Relaxed surfaces of LaNiO3 (R-3c)

Miller indices refer to the conventional cell with roughly a = 5.5 Å, c = 13.1 Å. A slab's termination, or an adsorbate's site, needn't be the most stable one. Unless it was free, the lattice is the bulk crystal's, which may come from another functional.

A (12-35) slab (14 La, 14 Ni and 42 O atoms, net moment 16 μB), relaxed in r2SCAN with the first 25 atoms held:
70
Lattice="5.3816 0 0 -2.6105 14.181 0 0 0 25.838" pbc="T T F"
La 0.12 9.441 11.141
O 2.811 9.162 11.219
Ni 0.08 1.036 11.51
O 0.12 7.09 11.801
La 2.811 6.812 11.879
O -1.038 14.097 12.036
O 1.653 13.818 12.114
Ni 0.161 12.588 12.248
O -1.332 11.358 12.383
O 1.359 11.079 12.461
La 0.12 4.183 12.617
O 2.811 3.904 12.695
Ni 2.851 9.959 12.986
O 0.12 1.832 13.277
La 2.811 1.554 13.355
O -1.038 8.839 13.512
O 1.653 8.56 13.59
Ni 0.161 7.33 13.724
O 1.359 5.821 13.937
O 4.05 6.1 13.859
La 2.892 13.106 14.093
O 0.201 12.827 14.171
Ni 2.851 4.701 14.462
La 0.201 10.477 14.831
O 2.892 10.755 14.753
O -1.166 12.495 7.73
Ni 2.851 13.503 7.947
O 0.178 5.334 8.167
O 1.165 13.059 8.174
La 2.68 5.744 8.415
Ni 0.087 11.518 8.598
O 2.779 3.274 8.771
La 0.021 3.236 9.077
O 0.216 0.587 9.32
O 1.448 7.602 9.301
Ni 2.774 8.956 9.309
O -1.195 10.269 9.287
O 1.491 10.402 9.26
O 3.912 7.394 9.517
La 2.707 0.501 9.711
Ni 0.099 6.332 9.909
La 2.785 11.939 10.439
O 0.032 12.41 10.371
O 1.583 5.122 10.516
O 4.247 4.868 10.556
Ni 2.779 3.631 10.746
O 3.948 2.123 10.985
O 1.264 2.48 10.963
O 1.664 3.263 15.009
O 4.367 3.601 14.962
Ni 0.157 2.107 15.208
O 1.348 0.615 15.445
O 4.069 0.883 15.416
O 0.17 7.497 15.624
La 2.901 7.84 15.568
Ni 0.232 13.591 16.066
La 0.284 5.245 16.269
O 2.807 5.353 16.278
O 1.802 12.523 16.477
O -1.202 9.507 16.722
O 1.545 9.6 16.681
Ni 2.936 10.97 16.66
O -1.113 12.308 16.692
La 2.943 2.531 16.874
O 0.163 2.488 17.16
Ni 0.217 8.488 17.345
La 0.274 0.005 17.548
O 2.758 0.455 17.799
O 0.991 6.978 18.138
O -0.433 6.908 18.157

A (12-35) slab (14 La, 14 Ni and 42 O atoms, net moment 18 μB), relaxed in r2SCAN with the first 27 atoms held:
70
Lattice="5.3816 0 0 -2.6105 14.181 0 0 0 25.8942" pbc="T T F"
O 1.279 2.435 11.041
O 3.97 2.156 11.119
La 0.12 9.441 11.276
O 2.811 9.162 11.354
Ni 0.08 1.036 11.645
O 0.12 7.09 11.935
La 2.811 6.812 12.014
O 1.653 13.818 12.248
O -1.038 14.097 12.17
Ni 0.161 12.588 12.383
O -1.332 11.358 12.517
O 1.359 11.079 12.595
O 2.811 3.904 12.83
La 0.12 4.183 12.752
Ni 2.851 9.959 13.121
O 0.12 1.832 13.411
La 2.811 1.554 13.49
O -1.038 8.839 13.646
O 1.653 8.56 13.724
Ni 0.161 7.33 13.859
O 4.05 6.1 13.993
O 1.359 5.821 14.071
La 2.892 13.106 14.228
O 0.201 12.827 14.306
Ni 2.851 4.701 14.597
O 2.892 10.755 14.887
La 0.201 10.477 14.966
O 0.895 1.302 7.832
O -1.291 12.587 8.121
Ni -2.501 13.874 8.082
O 1.227 13.09 8.187
O 0.163 5.372 8.374
La 2.742 5.758 8.583
Ni 0.093 11.577 8.767
O 2.857 3.363 9.005
La 0.077 3.137 9.087
Ni 2.791 8.988 9.444
O -1.164 10.293 9.427
O 1.481 10.414 9.363
O 1.491 7.577 9.508
La 2.649 0.53 9.69
O 3.967 7.428 9.66
O 5.334 0.217 9.924
Ni 0.113 6.315 10.074
La 2.775 12.011 10.53
O 0.103 12.446 10.517
O 1.581 5.116 10.69
O 4.219 4.94 10.758
Ni 2.803 3.647 10.902
O 4.364 3.599 15.129
O 1.669 3.256 15.165
Ni 0.159 2.104 15.362
O 1.347 0.61 15.594
O 4.079 0.877 15.563
La 2.908 7.816 15.645
O 0.174 7.52 15.735
Ni 0.23 13.57 16.209
La 0.297 5.253 16.444
O 2.794 5.403 16.429
O 1.805 12.485 16.633
Ni 2.932 10.944 16.817
O -1.108 12.253 16.844
O -1.223 9.493 16.886
O 1.583 9.575 16.86
La 2.945 2.505 17.024
O 0.165 2.473 17.321
Ni 0.214 8.481 17.459
La -2.331 14.164 17.691
O 2.748 0.432 17.946
O 0.258 6.92 18.225

A (01-11) slab (14 La, 14 Ni and 42 O atoms, net moment 14.2 μB), relaxed in r2SCAN with the first 27 atoms held:
70
Lattice="5.4613 0 0 -2.7306 13.912 0 0 0 25.7827" pbc="T T F"
O 1.51 13.512 11.021
Ni 0 12.304 11.156
O -1.51 11.096 11.291
La 0 4.055 11.527
O 2.441 4.055 11.527
O 1.221 10.926 11.762
Ni 2.731 9.717 11.897
O -1.221 8.509 12.032
O 0.289 1.468 12.268
La 2.731 1.468 12.268
O 1.51 8.339 12.504
Ni 0 7.131 12.639
O 3.951 5.923 12.774
O -0.289 12.793 13.009
La 2.731 12.793 13.009
O 1.221 5.752 13.245
Ni 2.731 4.544 13.38
O 4.241 3.336 13.515
La 0 10.207 13.751
O 3.02 10.207 13.751
O 1.51 3.166 13.986
Ni 0 1.958 14.121
O 3.951 0.749 14.256
O -0.289 7.62 14.492
La 2.731 7.62 14.492
O 1.221 0.579 14.728
Ni 0 13.283 14.863
O 3.027 2.609 7.762
La -0.109 3.056 8.078
O -1.74 10.014 8.129
O 1.145 7.603 8.4
Ni 2.685 8.565 8.41
O 5.299 0.397 8.527
La 2.816 0.514 8.754
O 1.319 4.839 8.891
Ni 0.041 6.21 8.963
O -1.425 7.417 9.005
O 0.288 11.859 9.264
O 4.285 4.743 9.404
La 2.728 11.8 9.358
Ni 2.709 3.576 9.536
O 1.229 2.289 9.864
La -0.143 9.294 9.921
O 2.273 9.311 10.045
O 4.026 2.159 10.23
Ni 0.016 0.934 10.422
O -1.228 13.679 10.603
La 2.714 6.558 10.786
O 0.309 6.519 10.88
O 1.421 12.013 14.981
O 3.034 5.054 15.144
La -0.001 5.107 15.274
O -1.238 11.939 15.388
Ni 2.767 10.68 15.685
O 1.23 9.497 15.836
O -0.441 2.409 15.985
La 2.603 2.438 16.105
Ni -0.009 8.031 16.343
O -1.268 9.454 16.283
O 1.5 6.836 16.371
O 0.247 13.69 16.714
La -2.706 13.788 16.676
O -1.158 6.657 16.865
Ni 2.783 5.55 17.013
O 1.35 4.268 17.081
La 0.143 11.19 17.184
O 2.511 11.515 17.422
Ni -0.03 3.148 17.62
O 3.897 4.111 17.619
O 1 1.702 17.905

A (12-32) slab (12 La, 12 Ni and 36 O atoms, net moment 12 μB), relaxed in r2SCAN:
60
Lattice="7.6673 0 0 -3.6645 8.52 0 0 0 25.9864" pbc="T T F"
O 3.928 1.63 8.216
La -1.87 6.054 8.206
O 5.85 3.575 8.28
O -0.127 7.531 8.725
O 4.243 7.876 8.732
Ni 3.968 3.336 8.782
O 1.943 3.282 8.922
Ni 0.034 3.465 8.851
La 5.698 0.542 9.308
O 4.13 5.142 9.471
La 2.037 0.907 9.55
O -0.169 5.083 9.799
O -0.303 2.19 10.186
O 2.003 6.795 10.274
Ni 0.112 6.853 10.437
Ni 3.934 6.865 10.411
O 3.977 2.839 10.653
O -1.795 6.864 10.661
O 3.998 0.138 11.041
La 2.012 4.37 11.167
La 5.772 4.258 11.339
O 3.83 8.437 11.515
O 1.898 1.656 11.847
Ni -0.011 1.728 12.066
O 3.744 5.802 12.078
Ni 3.824 1.748 12.167
O 0.278 6.254 12.256
O 5.744 1.815 12.402
O 0.199 3.563 12.664
La -1.825 7.709 13.005
La 2.05 7.735 12.981
O 3.691 3.362 13.322
O -1.854 5.109 13.585
O 3.612 0.67 13.73
Ni 0.066 5.176 13.819
O 0.146 1.122 13.908
Ni 3.901 5.197 13.921
O 1.992 5.268 14.14
O 4.063 7.007 14.471
La 5.785 2.666 14.648
La 1.878 2.554 14.819
O -0.108 6.786 14.946
O 5.685 0.06 15.325
O -0.087 4.085 15.333
Ni 3.778 0.071 15.55
Ni 7.623 0.059 15.575
O 1.887 0.129 15.713
O 4.193 4.734 15.8
O 4.059 1.841 16.187
La 1.853 6.017 16.436
O -0.24 1.782 16.515
La -1.808 6.382 16.679
Ni 3.856 3.459 17.136
O 1.947 3.642 17.064
Ni -0.078 3.588 17.204
O 3.649 7.568 17.254
O 0.352 7.913 17.261
O 5.708 3.349 17.706
La 5.76 0.87 17.78
O -0.038 5.294 17.77
